Relaxed structures: VFePt2

Films of VFePt2 with (100) faces were cut to different thicknesses. Each has the bulk's composition, and bare surfaces. Indices refer to the conventional cell of the ordered crystal (Pmmn). The in-plane lattice was held at the bulk's, and all atoms relaxed.

The (100) surface of VFePt2 (Pmmn), 4.3 Å film, spin-polarized, relaxed in PBEsol (doubtful):
8
Lattice="5.3372 0 0 0 4.6874 0 0 0 15.1472" pbc="T T F"
Pt 1.328 3.245 6.463
Pt 4.009 3.245 6.463
Fe 0 0.814 6.582
V 2.669 0.799 6.644
V 0 3.888 8.503
Fe 2.669 3.874 8.566
Pt 1.341 1.442 8.684
Pt 3.996 1.442 8.684

The (100) surface of VFePt2 (Pmmn), 6.4 Å film, spin-polarized, relaxed in PBEsol (doubtful):
12
Lattice="5.3372 0 0 0 4.6874 0 0 0 17.2943" pbc="T T F"
Fe 0 0.774 6.532
Pt 1.322 3.208 6.514
Pt 4.015 3.208 6.514
V 2.669 0.749 6.578
Pt 1.333 1.488 8.647
Pt 4.004 1.488 8.647
V 0 3.894 8.647
Fe 2.669 3.884 8.647
V 2.669 0.749 10.717
Fe 0 0.774 10.762
Pt 1.322 3.208 10.78
Pt 4.015 3.208 10.78

The (100) surface of VFePt2 (Pmmn), 8.6 Å film, spin-polarized, relaxed in PBEsol (doubtful):
16
Lattice="5.3372 0 0 0 4.6874 0 0 0 19.4415" pbc="T T F"
Pt 1.323 3.191 6.489
Pt 4.014 3.191 6.489
V 2.669 0.727 6.595
Fe 0 0.76 6.566
V 0 3.908 8.57
Fe 2.669 3.896 8.586
Pt 1.335 1.487 8.679
Pt 4.003 1.487 8.679
Pt 1.334 3.2 10.762
Pt 4.003 3.2 10.762
Fe 0 0.791 10.856
V 2.669 0.779 10.871
V 0 3.961 12.847
Fe 2.669 3.928 12.876
Pt 1.346 1.496 12.953
Pt 3.991 1.496 12.953
